Relaxed structures from a DFT study of IrF adsorbed on Ir(111) precovered with 7.8 O per nm²

They can include metastable forms and reference structures, such as a clean host or a free molecule. Learned potentials proposed many of the starting structures, and made any amorphous part.

A slab (FIr97O8), relaxed in rev-vdW-DF2 with the first 64 atoms held:
106
Lattice="10.9144 0 0 -5.4572 9.4522 0 0 0 27.5" pbc="T T F"
Ir 1.364 0.788 6
Ir 4.093 0.788 6
Ir 6.822 0.788 6
Ir 9.55 0.788 6
Ir 0 3.151 6
Ir 2.729 3.151 6
Ir 5.457 3.151 6
Ir 8.186 3.151 6
Ir -1.364 5.514 6
Ir 1.364 5.514 6
Ir 4.093 5.514 6
Ir 6.822 5.514 6
Ir -2.729 7.877 6
Ir 0 7.877 6
Ir 2.729 7.877 6
Ir 5.457 7.877 6
Ir 0 0 8.228
Ir 2.729 0 8.228
Ir 5.457 0 8.228
Ir 8.186 0 8.228
Ir -1.364 2.363 8.228
Ir 1.364 2.363 8.228
Ir 4.093 2.363 8.228
Ir 6.822 2.363 8.228
Ir -2.729 4.726 8.228
Ir 0 4.726 8.228
Ir 2.729 4.726 8.228
Ir 5.457 4.726 8.228
Ir -4.093 7.089 8.228
Ir -1.364 7.089 8.228
Ir 1.364 7.089 8.228
Ir 4.093 7.089 8.228
Ir 0 1.575 10.456
Ir 2.729 1.575 10.456
Ir 5.457 1.575 10.456
Ir 8.186 1.575 10.456
Ir -1.364 3.938 10.456
Ir 1.364 3.938 10.456
Ir 4.093 3.938 10.456
Ir 6.822 3.938 10.456
Ir -2.729 6.301 10.456
Ir 0 6.301 10.456
Ir 2.729 6.301 10.456
Ir 5.457 6.301 10.456
Ir -4.093 8.665 10.456
Ir -1.364 8.665 10.456
Ir 1.364 8.665 10.456
Ir 4.093 8.665 10.456
Ir 1.364 0.788 12.684
Ir 4.093 0.788 12.684
Ir 6.822 0.788 12.684
Ir 9.55 0.788 12.684
Ir 0 3.151 12.684
Ir 2.729 3.151 12.684
Ir 5.457 3.151 12.684
Ir 8.186 3.151 12.684
Ir -1.364 5.514 12.684
Ir 1.364 5.514 12.684
Ir 4.093 5.514 12.684
Ir 6.822 5.514 12.684
Ir -2.729 7.877 12.684
Ir 0 7.877 12.684
Ir 2.729 7.877 12.684
Ir 5.457 7.877 12.684
Ir 6.819 2.358 14.843
Ir 2.748 0.012 14.922
Ir 8.168 0.007 14.907
Ir -1.363 2.362 14.926
Ir 1.368 2.363 14.861
Ir 4.093 2.364 14.938
Ir -2.721 4.719 14.932
Ir 0.015 4.736 14.92
Ir 2.72 4.734 14.924
Ir 5.458 4.699 14.907
Ir -4.088 7.082 14.922
Ir -1.363 7.091 14.86
Ir 1.366 7.071 14.919
Ir 4.099 7.089 14.856
Ir -5.45 9.45 14.927
Ir 0.004 9.446 14.943
Ir 5.438 1.558 17.128
Ir 8.201 1.557 17.117
Ir -1.395 3.9 17.14
Ir 6.824 3.944 17.115
Ir 5.476 6.286 17.098
Ir 4.096 8.674 17.093
Ir -0.054 1.536 17.178
Ir 2.771 1.565 17.196
Ir 4.145 3.927 17.16
Ir 1.382 3.984 17.208
Ir -2.779 6.251 17.177
Ir 0.052 6.281 17.215
Ir 2.726 6.293 17.205
Ir -4.182 8.593 17.154
Ir -1.345 8.698 17.195
Ir 1.387 8.709 17.16
O 1.347 0.738 18.414
O -0.039 3.117 18.438
O -1.403 5.472 18.435
O -2.767 7.864 18.419
O 2.787 3.148 18.465
O 4.197 5.532 18.455
O 0.035 7.912 18.465
O 2.799 7.95 18.454
Ir 6.824 2.361 19.013
F 6.839 2.373 20.875

A slab (FIr97O8), relaxed in rev-vdW-DF2 with the first 64 atoms held:
106
Lattice="10.9144 0 0 -5.4572 9.4522 0 0 0 27.5" pbc="T T F"
Ir 1.364 0.788 6
Ir 4.093 0.788 6
Ir 6.822 0.788 6
Ir 9.55 0.788 6
Ir 0 3.151 6
Ir 2.729 3.151 6
Ir 5.457 3.151 6
Ir 8.186 3.151 6
Ir -1.364 5.514 6
Ir 1.364 5.514 6
Ir 4.093 5.514 6
Ir 6.822 5.514 6
Ir -2.729 7.877 6
Ir 0 7.877 6
Ir 2.729 7.877 6
Ir 5.457 7.877 6
Ir 0 0 8.228
Ir 2.729 0 8.228
Ir 5.457 0 8.228
Ir 8.186 0 8.228
Ir -1.364 2.363 8.228
Ir 1.364 2.363 8.228
Ir 4.093 2.363 8.228
Ir 6.822 2.363 8.228
Ir -2.729 4.726 8.228
Ir 0 4.726 8.228
Ir 2.729 4.726 8.228
Ir 5.457 4.726 8.228
Ir -4.093 7.089 8.228
Ir -1.364 7.089 8.228
Ir 1.364 7.089 8.228
Ir 4.093 7.089 8.228
Ir 0 1.575 10.456
Ir 2.729 1.575 10.456
Ir 5.457 1.575 10.456
Ir 8.186 1.575 10.456
Ir -1.364 3.938 10.456
Ir 1.364 3.938 10.456
Ir 4.093 3.938 10.456
Ir 6.822 3.938 10.456
Ir -2.729 6.301 10.456
Ir 0 6.301 10.456
Ir 2.729 6.301 10.456
Ir 5.457 6.301 10.456
Ir -4.093 8.665 10.456
Ir -1.364 8.665 10.456
Ir 1.364 8.665 10.456
Ir 4.093 8.665 10.456
Ir 1.364 0.788 12.684
Ir 4.093 0.788 12.684
Ir 6.822 0.788 12.684
Ir 9.55 0.788 12.684
Ir 0 3.151 12.684
Ir 2.729 3.151 12.684
Ir 5.457 3.151 12.684
Ir 8.186 3.151 12.684
Ir -1.364 5.514 12.684
Ir 1.364 5.514 12.684
Ir 4.093 5.514 12.684
Ir 6.822 5.514 12.684
Ir -2.729 7.877 12.684
Ir 0 7.877 12.684
Ir 2.729 7.877 12.684
Ir 5.457 7.877 12.684
Ir 0.005 0.001 14.923
Ir 2.749 0.01 14.92
Ir 8.169 0.008 14.911
Ir 9.551 2.343 14.898
Ir 1.366 2.361 14.861
Ir 4.089 2.367 14.934
Ir 6.824 2.38 14.885
Ir -2.719 4.719 14.915
Ir 0.014 4.737 14.909
Ir 2.717 4.73 14.923
Ir 5.45 4.703 14.91
Ir -1.381 7.079 14.897
Ir 1.382 7.08 14.893
Ir 4.112 7.081 14.891
Ir 6.81 7.094 14.917
Ir 0.005 9.446 14.924
Ir 5.433 1.558 17.129
Ir 8.212 1.557 17.119
Ir -1.343 3.938 17.074
Ir -2.684 6.211 17.14
Ir 0.003 6.279 17.125
Ir 4.099 8.689 17.11
Ir -0.059 1.558 17.203
Ir 2.75 1.557 17.195
Ir 4.111 3.908 17.157
Ir 6.849 3.899 17.156
Ir 1.338 4.002 17.217
Ir 2.707 6.294 17.177
Ir 5.481 6.334 17.165
Ir -4.179 8.657 17.153
Ir -1.302 8.705 17.174
Ir 1.376 8.685 17.159
O -2.723 7.861 18.35
O 4.119 5.507 18.432
O 1.348 0.763 18.46
O 2.742 3.149 18.458
O -0.091 3.172 18.472
O 6.863 5.471 18.459
O 0.022 7.821 18.462
O 2.788 7.945 18.451
Ir 6.831 2.15 19.052
F 6.835 2.043 20.91

A slab (FIr97O8), relaxed in rev-vdW-DF2 with the first 64 atoms held:
106
Lattice="10.9144 0 0 -5.4572 9.4522 0 0 0 27.5" pbc="T T F"
Ir 1.364 0.788 6
Ir 4.093 0.788 6
Ir 6.822 0.788 6
Ir 9.55 0.788 6
Ir 0 3.151 6
Ir 2.729 3.151 6
Ir 5.457 3.151 6
Ir 8.186 3.151 6
Ir -1.364 5.514 6
Ir 1.364 5.514 6
Ir 4.093 5.514 6
Ir 6.822 5.514 6
Ir -2.729 7.877 6
Ir 0 7.877 6
Ir 2.729 7.877 6
Ir 5.457 7.877 6
Ir 0 0 8.228
Ir 2.729 0 8.228
Ir 5.457 0 8.228
Ir 8.186 0 8.228
Ir -1.364 2.363 8.228
Ir 1.364 2.363 8.228
Ir 4.093 2.363 8.228
Ir 6.822 2.363 8.228
Ir -2.729 4.726 8.228
Ir 0 4.726 8.228
Ir 2.729 4.726 8.228
Ir 5.457 4.726 8.228
Ir -4.093 7.089 8.228
Ir -1.364 7.089 8.228
Ir 1.364 7.089 8.228
Ir 4.093 7.089 8.228
Ir 0 1.575 10.456
Ir 2.729 1.575 10.456
Ir 5.457 1.575 10.456
Ir 8.186 1.575 10.456
Ir -1.364 3.938 10.456
Ir 1.364 3.938 10.456
Ir 4.093 3.938 10.456
Ir 6.822 3.938 10.456
Ir -2.729 6.301 10.456
Ir 0 6.301 10.456
Ir 2.729 6.301 10.456
Ir 5.457 6.301 10.456
Ir -4.093 8.665 10.456
Ir -1.364 8.665 10.456
Ir 1.364 8.665 10.456
Ir 4.093 8.665 10.456
Ir 1.364 0.788 12.684
Ir 4.093 0.788 12.684
Ir 6.822 0.788 12.684
Ir 9.55 0.788 12.684
Ir 0 3.151 12.684
Ir 2.729 3.151 12.684
Ir 5.457 3.151 12.684
Ir 8.186 3.151 12.684
Ir -1.364 5.514 12.684
Ir 1.364 5.514 12.684
Ir 4.093 5.514 12.684
Ir 6.822 5.514 12.684
Ir -2.729 7.877 12.684
Ir 0 7.877 12.684
Ir 2.729 7.877 12.684
Ir 5.457 7.877 12.684
Ir 0.005 0.004 14.863
Ir 5.463 0.003 14.857
Ir -1.358 2.363 14.861
Ir 1.369 2.356 14.938
Ir 4.093 2.371 14.91
Ir 6.825 2.359 14.928
Ir -2.725 4.726 14.86
Ir 0.005 4.722 14.937
Ir 2.735 4.72 14.91
Ir -4.092 7.091 14.861
Ir -1.361 7.084 14.92
Ir 1.371 7.089 14.857
Ir 4.099 7.083 14.925
Ir -2.721 9.447 14.933
Ir 2.735 9.449 14.939
Ir 5.452 4.716 14.956
Ir 0.007 1.568 17.13
Ir 5.481 1.563 17.117
Ir -1.373 3.929 17.126
Ir -2.724 6.292 17.126
Ir 2.742 6.31 17.115
Ir -4.093 8.644 17.13
Ir 1.365 8.651 17.127
Ir 2.649 1.501 17.192
Ir 8.12 1.524 17.193
Ir 1.274 3.878 17.191
Ir 4.112 3.936 17.194
Ir 6.797 3.879 17.174
Ir -0.083 6.266 17.175
Ir 5.408 6.285 17.173
Ir -1.422 8.586 17.175
Ir 4.029 8.61 17.192
O 4.147 0.77 18.398
O 9.581 0.794 18.421
O 8.229 3.149 18.45
O 6.845 5.515 18.409
O 1.39 5.55 18.395
O 0.037 7.885 18.441
O 5.487 7.897 18.449
Ir 2.462 2.982 19.23
O 4.042 3.899 19.171
F 1.276 2.296 20.514

A slab (FIr97O8), relaxed in rev-vdW-DF2 with the first 64 atoms held:
106
Lattice="10.9144 0 0 -5.4572 9.4522 0 0 0 27.5" pbc="T T F"
Ir 1.364 0.788 6
Ir 4.093 0.788 6
Ir 6.822 0.788 6
Ir 9.55 0.788 6
Ir 0 3.151 6
Ir 2.729 3.151 6
Ir 5.457 3.151 6
Ir 8.186 3.151 6
Ir -1.364 5.514 6
Ir 1.364 5.514 6
Ir 4.093 5.514 6
Ir 6.822 5.514 6
Ir -2.729 7.877 6
Ir 0 7.877 6
Ir 2.729 7.877 6
Ir 5.457 7.877 6
Ir 0 0 8.228
Ir 2.729 0 8.228
Ir 5.457 0 8.228
Ir 8.186 0 8.228
Ir -1.364 2.363 8.228
Ir 1.364 2.363 8.228
Ir 4.093 2.363 8.228
Ir 6.822 2.363 8.228
Ir -2.729 4.726 8.228
Ir 0 4.726 8.228
Ir 2.729 4.726 8.228
Ir 5.457 4.726 8.228
Ir -4.093 7.089 8.228
Ir -1.364 7.089 8.228
Ir 1.364 7.089 8.228
Ir 4.093 7.089 8.228
Ir 0 1.575 10.456
Ir 2.729 1.575 10.456
Ir 5.457 1.575 10.456
Ir 8.186 1.575 10.456
Ir -1.364 3.938 10.456
Ir 1.364 3.938 10.456
Ir 4.093 3.938 10.456
Ir 6.822 3.938 10.456
Ir -2.729 6.301 10.456
Ir 0 6.301 10.456
Ir 2.729 6.301 10.456
Ir 5.457 6.301 10.456
Ir -4.093 8.665 10.456
Ir -1.364 8.665 10.456
Ir 1.364 8.665 10.456
Ir 4.093 8.665 10.456
Ir 1.364 0.788 12.684
Ir 4.093 0.788 12.684
Ir 6.822 0.788 12.684
Ir 9.55 0.788 12.684
Ir 0 3.151 12.684
Ir 2.729 3.151 12.684
Ir 5.457 3.151 12.684
Ir 8.186 3.151 12.684
Ir -1.364 5.514 12.684
Ir 1.364 5.514 12.684
Ir 4.093 5.514 12.684
Ir 6.822 5.514 12.684
Ir -2.729 7.877 12.684
Ir 0 7.877 12.684
Ir 2.729 7.877 12.684
Ir 5.457 7.877 12.684
Ir 5.467 0.002 14.86
Ir 6.83 2.345 14.918
Ir -1.359 2.361 14.865
Ir 1.375 2.355 14.939
Ir 4.103 2.364 14.861
Ir -2.728 4.745 14.907
Ir 0.003 4.714 14.93
Ir 2.733 4.718 14.857
Ir 5.461 4.725 14.942
Ir -1.356 7.08 14.949
Ir 1.37 7.089 14.855
Ir 4.084 7.087 14.918
Ir 6.822 7.082 14.902
Ir -5.446 9.444 14.897
Ir -2.715 9.443 14.918
Ir 2.75 9.448 14.951
Ir 0.022 1.546 17.136
Ir 5.479 1.571 17.136
Ir -1.377 3.912 17.125
Ir 4.129 3.912 17.136
Ir 6.776 3.926 17.113
Ir 5.35 6.218 17.141
Ir 2.697 6.268 17.072
Ir -4.067 8.653 17.091
Ir -1.358 8.655 17.145
Ir 1.379 8.664 17.128
Ir 2.684 1.513 17.185
Ir 8.13 1.524 17.203
Ir 1.287 3.869 17.203
Ir -0.023 6.233 17.18
Ir -2.691 6.259 17.197
Ir 4.051 8.565 17.211
O 4.135 0.801 18.441
O 9.607 0.769 18.427
O 2.781 3.156 18.414
O 8.16 3.196 18.439
O 1.409 5.498 18.439
O 0.045 7.871 18.409
O 4.719 7.343 18.805
Ir 6.676 7.153 19.118
O -2.46 6.545 19.167
F -4.392 7.638 20.948
